Relaxed structures from a DFT study of the fcc Ir(111) / 4 atomic planes of bcc Nb(110) / fcc Ir(111) junction

They can include metastable forms and reference structures, such as a clean host or a free molecule. Learned potentials proposed many of the starting structures, and made any amorphous part.

The stack (Ir60Nb20), relaxed in r2SCAN under constraints:
80
Lattice="5.4511 0 0 1.4043 7.0568 0 0 0 43" pbc="T T F"
Ir 2.723 1.562 6.5
Ir 5.449 1.562 6.5
Ir 1.374 3.914 6.5
Ir 4.1 3.914 6.5
Ir 2.751 6.266 6.5
Ir 5.476 6.266 6.5
Ir 1.358 0.779 8.719
Ir 4.084 0.779 8.719
Ir 2.735 3.131 8.719
Ir 5.46 3.131 8.719
Ir 1.386 5.483 8.719
Ir 4.111 5.483 8.719
Ir 4.103 2.345 10.917
Ir 1.373 2.351 10.918
Ir 2.745 4.698 10.913
Ir 5.469 4.709 10.916
Ir 6.846 7.043 10.915
Ir 4.114 7.055 10.916
Ir 5.483 1.538 13.12
Ir 2.738 1.585 13.136
Ir 1.359 3.94 13.132
Ir 4.117 3.909 13.124
Ir 5.467 6.29 13.133
Ir 2.749 6.26 13.163
Ir 5.471 3.08 15.336
Ir 2.723 3.21 15.346
Ir 1.447 0.757 15.404
Ir 4.1 0.83 15.399
Ir 4.091 5.438 15.406
Ir 1.313 5.509 15.463
Nb 0.377 1.038 17.699
Nb 2.932 2.303 17.698
Nb 5.402 3.896 17.713
Nb 2.489 5.184 17.716
Nb 4.89 6.619 17.692
Nb 1.943 0.283 20.086
Nb 4.415 1.698 20.075
Nb 1.443 3.095 20.067
Nb 3.916 4.519 20.077
Nb 6.387 5.923 20.084
Nb 0.461 0.982 22.392
Nb 2.926 2.399 22.398
Nb 5.41 3.799 22.391
Nb 2.436 5.217 22.368
Nb 4.848 6.636 22.392
Nb 3.995 4.468 24.738
Nb 1.891 0.321 24.775
Nb 4.409 1.596 24.761
Nb 1.417 3.192 24.764
Nb 6.386 5.932 24.77
Ir 2.932 4.866 27.006
Ir 3.06 0.11 27.059
Ir 0.259 0.182 27.056
Ir 1.672 2.429 27.141
Ir 4.371 2.562 27.107
Ir 5.704 4.793 27.066
Ir 1.652 0.892 29.344
Ir 4.362 0.94 29.33
Ir 2.997 3.292 29.33
Ir 5.753 3.26 29.344
Ir 1.638 5.643 29.328
Ir 4.373 5.615 29.303
Ir 2.999 1.705 31.546
Ir 5.73 1.699 31.547
Ir 1.648 4.064 31.547
Ir 4.374 4.054 31.55
Ir 3.021 6.397 31.549
Ir 5.74 6.409 31.547
Ir 0.259 0.133 33.744
Ir 2.985 0.133 33.744
Ir 1.636 2.485 33.744
Ir 4.362 2.485 33.744
Ir 3.013 4.837 33.744
Ir 5.738 4.837 33.744
Ir 1.625 0.915 35.963
Ir 4.35 0.915 35.963
Ir 3.001 3.268 35.963
Ir 5.727 3.268 35.963
Ir 1.652 5.62 35.963
Ir 4.378 5.62 35.963

The stack (Ir60Nb20), relaxed in r2SCAN under constraints:
80
Lattice="5.4511 0 0 1.4043 7.0568 0 0 0 43" pbc="T T F"
Ir 2.723 1.562 6.5
Ir 5.449 1.562 6.5
Ir 1.374 3.914 6.5
Ir 4.1 3.914 6.5
Ir 2.751 6.266 6.5
Ir 5.476 6.266 6.5
Ir 1.358 0.779 8.719
Ir 4.084 0.779 8.719
Ir 2.735 3.131 8.719
Ir 5.46 3.131 8.719
Ir 1.386 5.483 8.719
Ir 4.111 5.483 8.719
Ir 4.104 2.345 10.916
Ir 1.373 2.35 10.917
Ir 2.747 4.699 10.913
Ir 5.472 4.709 10.916
Ir 6.846 7.042 10.914
Ir 4.115 7.054 10.917
Ir 5.478 1.536 13.119
Ir 2.737 1.584 13.132
Ir 1.368 3.938 13.133
Ir 4.124 3.906 13.12
Ir 5.465 6.287 13.135
Ir 2.747 6.259 13.163
Ir 5.49 3.076 15.319
Ir 1.436 0.758 15.396
Ir 4.087 0.828 15.409
Ir 2.739 3.207 15.355
Ir 4.079 5.437 15.402
Ir 1.308 5.513 15.476
Nb 0.301 0.958 17.694
Nb 2.828 2.23 17.699
Nb 5.3 3.828 17.705
Nb 2.418 5.105 17.73
Nb 4.812 6.559 17.698
Nb 1.865 0.209 20.087
Nb 4.339 1.626 20.076
Nb 1.352 3.029 20.055
Nb 3.824 4.434 20.08
Nb 6.298 5.851 20.102
Nb 0.398 0.905 22.393
Nb 2.871 2.321 22.374
Nb 5.292 3.735 22.381
Nb 2.316 5.153 22.394
Nb 4.784 6.557 22.416
Nb 1.884 0.292 24.766
Nb 4.44 1.575 24.751
Nb 1.377 3.022 24.776
Nb 3.724 4.485 24.772
Nb 6.266 5.753 24.771
Ir 3.303 1.901 27.014
Ir 0.632 1.832 27.066
Ir 4.843 4.205 27.057
Ir 2.043 4.281 27.07
Ir 3.429 6.53 27.142
Ir 6.13 6.661 27.127
Ir 3.357 0.332 29.339
Ir 2.009 2.684 29.338
Ir 4.742 2.654 29.308
Ir 6.135 5.035 29.335
Ir 0.664 0.302 29.35
Ir 3.428 4.988 29.352
Ir 2.014 1.104 31.554
Ir 4.74 1.093 31.557
Ir 3.389 3.438 31.555
Ir 6.109 3.449 31.554
Ir 2.05 5.796 31.552
Ir 4.771 5.802 31.552
Ir 0.654 1.878 33.75
Ir 3.38 1.878 33.75
Ir 2.031 4.23 33.75
Ir 4.756 4.23 33.75
Ir 3.407 6.582 33.75
Ir 6.133 6.582 33.75
Ir 0.643 0.308 35.969
Ir 3.368 0.308 35.969
Ir 2.019 2.66 35.969
Ir 4.745 2.66 35.969
Ir 3.396 5.013 35.969
Ir 6.121 5.013 35.969

The stack (Ir60Nb20), relaxed in r2SCAN under constraints:
80
Lattice="5.4511 0 0 1.4043 7.0568 0 0 0 43" pbc="T T F"
Ir 2.723 1.562 6.5
Ir 5.449 1.562 6.5
Ir 1.374 3.914 6.5
Ir 4.1 3.914 6.5
Ir 2.751 6.266 6.5
Ir 5.476 6.266 6.5
Ir 1.358 0.779 8.719
Ir 4.084 0.779 8.719
Ir 2.735 3.131 8.719
Ir 5.46 3.131 8.719
Ir 1.386 5.483 8.719
Ir 4.111 5.483 8.719
Ir 4.096 2.346 10.912
Ir 1.37 2.356 10.915
Ir 2.745 4.69 10.914
Ir 5.464 4.702 10.915
Ir 1.406 7.048 10.915
Ir 4.126 7.054 10.916
Ir 2.715 1.586 13.131
Ir 5.472 1.554 13.119
Ir 1.364 3.935 13.134
Ir 2.782 6.241 13.117
Ir 5.491 6.289 13.131
Ir 4.097 3.907 13.161
Ir 1.384 0.725 15.323
Ir 4.085 0.855 15.347
Ir 5.431 3.085 15.402
Ir 1.393 5.533 15.405
Ir 4.194 5.462 15.397
Ir 2.659 3.159 15.465
Nb 1.217 1.498 17.706
Nb 3.774 2.775 17.722
Nb 6.166 4.228 17.695
Nb 3.068 5.684 17.688
Nb 5.605 6.957 17.695
Nb 2.713 0.696 20.06
Nb 5.19 2.115 20.072
Nb 2.218 3.517 20.096
Nb 4.633 4.942 20.082
Nb 1.652 6.35 20.058
Nb 4.194 0 22.362
Nb 1.222 1.403 22.385
Nb 3.699 2.821 22.398
Nb 6.165 4.224 22.4
Nb 3.183 5.632 22.375
Nb 2.638 0.743 24.736
Nb 5.195 2.02 24.752
Nb 2.212 3.618 24.763
Nb 4.749 4.89 24.77
Nb 1.651 6.346 24.763
Ir 3.755 0.361 26.994
Ir 0.983 0.435 27.056
Ir 2.329 2.664 27.111
Ir 5.03 2.795 27.135
Ir 6.425 5.043 27.053
Ir 3.624 5.114 27.061
Ir 3.699 1.933 29.327
Ir 0.942 1.965 29.34
Ir 2.327 4.287 29.328
Ir 5.036 4.335 29.341
Ir 6.455 6.641 29.325
Ir 3.721 6.669 29.298
Ir 2.318 1.174 31.547
Ir 5.044 1.163 31.544
Ir 0.961 3.528 31.544
Ir 3.692 3.522 31.543
Ir 2.355 5.875 31.544
Ir 5.074 5.886 31.546
Ir 0.954 0.388 33.742
Ir 3.679 0.388 33.742
Ir 2.33 2.741 33.742
Ir 5.056 2.741 33.742
Ir 3.707 5.093 33.742
Ir 6.432 5.093 33.742
Ir 0.965 1.958 35.961
Ir 3.691 1.958 35.961
Ir 2.342 4.31 35.961
Ir 5.067 4.31 35.961
Ir 3.718 6.662 35.961
Ir 6.444 6.662 35.961

The stack (Ir60Nb20), relaxed in r2SCAN under constraints:
80
Lattice="5.4511 0 0 1.4043 7.0568 0 0 0 43" pbc="T T F"
Ir 2.723 1.562 6.5
Ir 5.449 1.562 6.5
Ir 1.374 3.914 6.5
Ir 4.1 3.914 6.5
Ir 2.751 6.266 6.5
Ir 5.476 6.266 6.5
Ir 1.358 0.779 8.719
Ir 4.084 0.779 8.719
Ir 2.735 3.131 8.719
Ir 5.46 3.131 8.719
Ir 1.386 5.483 8.719
Ir 4.111 5.483 8.719
Ir 1.374 2.344 10.907
Ir 4.091 2.352 10.905
Ir 2.742 4.703 10.907
Ir 5.471 4.696 10.908
Ir 4.128 7.05 10.916
Ir 6.849 7.054 10.913
Ir 2.75 1.543 13.127
Ir 5.443 1.571 13.113
Ir 1.37 3.903 13.133
Ir 4.08 3.958 13.109
Ir 5.513 6.245 13.134
Ir 2.767 6.283 13.168
Ir 1.381 2.282 15.341
Ir 4.085 2.406 15.333
Ir 0.024 0.049 15.425
Ir 2.669 4.733 15.439
Ir 5.468 4.658 15.418
Ir 4.209 7.039 15.463
Nb 1.689 0.293 17.719
Nb 4.245 1.576 17.7
Nb 1.268 3.162 17.697
Nb 3.806 4.438 17.7
Nb 6.164 5.894 17.701
Nb 0.281 0.959 20.079
Nb 2.753 2.364 20.057
Nb 5.218 3.767 20.077
Nb 2.24 5.182 20.094
Nb 4.661 6.598 20.1
Nb 1.791 0.236 22.394
Nb 4.267 1.653 22.374
Nb 1.236 3.067 22.382
Nb 3.709 4.483 22.395
Nb 6.174 5.886 22.417
Nb 0.385 0.903 24.75
Nb 2.771 2.356 24.777
Nb 5.121 3.813 24.775
Nb 2.204 5.083 24.772
Nb 4.678 6.679 24.768
Ir 4.721 1.249 27.013
Ir 2.048 1.179 27.068
Ir 0.808 3.551 27.057
Ir 3.459 3.627 27.067
Ir 4.854 5.875 27.144
Ir 2.102 6.006 27.125
Ir 0.709 2.001 29.308
Ir 3.427 2.03 29.337
Ir 2.102 4.381 29.335
Ir 6.183 6.735 29.339
Ir 4.846 4.334 29.352
Ir 3.49 6.704 29.351
Ir 0.709 0.439 31.558
Ir 3.433 0.45 31.556
Ir 2.076 2.795 31.555
Ir 4.808 2.783 31.556
Ir 3.47 5.142 31.553
Ir 6.19 5.148 31.554
Ir 2.073 1.224 33.752
Ir 4.799 1.224 33.752
Ir 0.724 3.576 33.752
Ir 3.45 3.576 33.752
Ir 2.101 5.928 33.752
Ir 4.826 5.928 33.752
Ir 0.713 2.006 35.971
Ir 3.438 2.006 35.971
Ir 2.089 4.359 35.971
Ir 4.815 4.359 35.971
Ir 3.466 6.711 35.971
Ir 6.192 6.711 35.971

The stack (Ir60Nb20), relaxed in r2SCAN under constraints:
80
Lattice="5.4511 0 0 1.4043 7.0568 0 0 0 43" pbc="T T F"
Ir 2.723 1.562 6.5
Ir 5.449 1.562 6.5
Ir 1.374 3.914 6.5
Ir 4.1 3.914 6.5
Ir 2.751 6.266 6.5
Ir 5.476 6.266 6.5
Ir 1.358 0.779 8.719
Ir 4.084 0.779 8.719
Ir 2.735 3.131 8.719
Ir 5.46 3.131 8.719
Ir 1.386 5.483 8.719
Ir 4.111 5.483 8.719
Ir 4.099 2.344 10.907
Ir 1.366 2.352 10.905
Ir 2.745 4.696 10.908
Ir 5.467 4.703 10.907
Ir 6.853 7.049 10.916
Ir 4.124 7.053 10.914
Ir 5.475 1.543 13.127
Ir 2.717 1.571 13.114
Ir 4.096 3.903 13.134
Ir 1.354 3.957 13.109
Ir 2.788 6.243 13.134
Ir 5.493 6.282 13.168
Ir 4.106 2.283 15.344
Ir 1.358 2.406 15.337
Ir 2.751 0.048 15.425
Ir 2.743 4.657 15.417
Ir 5.394 4.734 15.445
Ir 1.485 7.04 15.455
Nb 4.429 0.284 17.717
Nb 1.534 1.566 17.7
Nb 4 3.152 17.703
Nb 1.085 4.429 17.7
Nb 3.453 5.883 17.699
Nb 3.006 0.95 20.08
Nb 5.486 2.35 20.072
Nb 2.508 3.767 20.079
Nb 4.976 5.171 20.083
Nb 1.936 6.591 20.1
Nb 4.497 0.232 22.399
Nb 1.517 1.65 22.405
Nb 3.999 3.049 22.397
Nb 1.022 4.465 22.377
Nb 3.433 5.885 22.395
Nb 3.002 0.848 24.774
Nb 5.467 2.434 24.779
Nb 2.578 3.714 24.758
Nb 4.958 5.176 24.778
Nb 1.877 6.625 24.779
Ir 1.494 4.036 27.021
Ir 3.034 6.341 27.035
Ir 5.674 1.61 27.144
Ir 2.926 1.735 27.13
Ir 4.273 3.97 27.055
Ir 5.685 6.417 27.059
Ir 2.931 0.115 29.344
Ir 2.938 4.792 29.31
Ir 5.642 4.83 29.343
Ir 0.221 0.059 29.369
Ir 4.312 2.445 29.365
Ir 1.555 2.474 29.35
Ir 2.929 1.673 31.571
Ir 5.662 1.665 31.573
Ir 1.579 4.024 31.561
Ir 4.308 4.02 31.565
Ir 2.964 6.371 31.571
Ir 5.686 6.378 31.57
Ir 1.568 0.885 33.759
Ir 4.293 0.885 33.759
Ir 2.944 3.238 33.759
Ir 5.67 3.238 33.759
Ir 1.595 5.59 33.759
Ir 4.321 5.59 33.759
Ir 0.202 0.103 35.978
Ir 2.928 0.103 35.978
Ir 1.579 2.455 35.978
Ir 4.305 2.455 35.978
Ir 2.956 4.807 35.978
Ir 5.681 4.807 35.978

One of the parted halves (Ir30Nb20), relaxed in r2SCAN with the first 12 atoms held:
50
Lattice="5.4511 0 0 1.4043 7.0568 0 0 0 43" pbc="T T F"
Ir 2.723 1.562 6.5
Ir 5.449 1.562 6.5
Ir 1.374 3.914 6.5
Ir 4.1 3.914 6.5
Ir 2.751 6.266 6.5
Ir 5.476 6.266 6.5
Ir 1.358 0.779 8.719
Ir 4.084 0.779 8.719
Ir 2.735 3.131 8.719
Ir 5.46 3.131 8.719
Ir 1.386 5.483 8.719
Ir 4.111 5.483 8.719
Ir 4.095 2.346 10.913
Ir 1.369 2.356 10.916
Ir 2.744 4.69 10.914
Ir 5.464 4.702 10.916
Ir 1.405 7.049 10.916
Ir 4.126 7.055 10.916
Ir 2.716 1.586 13.131
Ir 5.471 1.554 13.121
Ir 1.364 3.934 13.134
Ir 2.782 6.241 13.119
Ir 5.491 6.288 13.132
Ir 4.096 3.908 13.161
Ir 1.384 0.726 15.321
Ir 4.083 0.856 15.354
Ir 5.431 3.085 15.401
Ir 1.393 5.535 15.405
Ir 4.192 5.464 15.396
Ir 2.659 3.16 15.471
Nb 1.216 1.484 17.708
Nb 3.775 2.767 17.727
Nb 6.176 4.216 17.691
Nb 3.074 5.672 17.694
Nb 5.606 6.946 17.699
Nb 2.721 0.688 20.049
Nb 5.192 2.096 20.058
Nb 2.217 3.506 20.088
Nb 4.631 4.93 20.076
Nb 1.658 6.34 20.057
Nb 1.232 1.393 22.401
Nb 3.7 2.807 22.404
Nb 6.154 4.218 22.417
Nb 3.158 5.629 22.405
Nb 5.62 7.041 22.4
Nb 2.727 0.69 24.657
Nb 5.184 2.095 24.656
Nb 2.192 3.509 24.658
Nb 4.665 4.925 24.658
Nb 1.672 6.338 24.654

One of the parted halves (Ir30), relaxed in r2SCAN with the first 12 atoms held:
30
Lattice="5.4511 0 0 1.4043 7.0568 0 0 0 43" pbc="T T F"
Ir 0.954 0.388 33.742
Ir 3.679 0.388 33.742
Ir 2.33 2.741 33.742
Ir 5.056 2.741 33.742
Ir 3.707 5.093 33.742
Ir 6.432 5.093 33.742
Ir 0.965 1.958 35.961
Ir 3.691 1.958 35.961
Ir 2.342 4.31 35.961
Ir 5.067 4.31 35.961
Ir 3.718 6.662 35.961
Ir 6.444 6.662 35.961
Ir 0.947 0.388 27.146
Ir 3.674 0.389 27.146
Ir 2.324 2.74 27.146
Ir 5.049 2.741 27.146
Ir 3.7 5.093 27.146
Ir 6.425 5.093 27.147
Ir 0.959 1.96 29.316
Ir 3.685 1.96 29.317
Ir 2.336 4.312 29.317
Ir 5.062 4.312 29.316
Ir 3.713 6.664 29.317
Ir 6.439 6.664 29.316
Ir 2.319 1.175 31.534
Ir 5.045 1.174 31.534
Ir 0.971 3.527 31.534
Ir 3.697 3.526 31.534
Ir 2.347 5.879 31.534
Ir 5.072 5.879 31.534
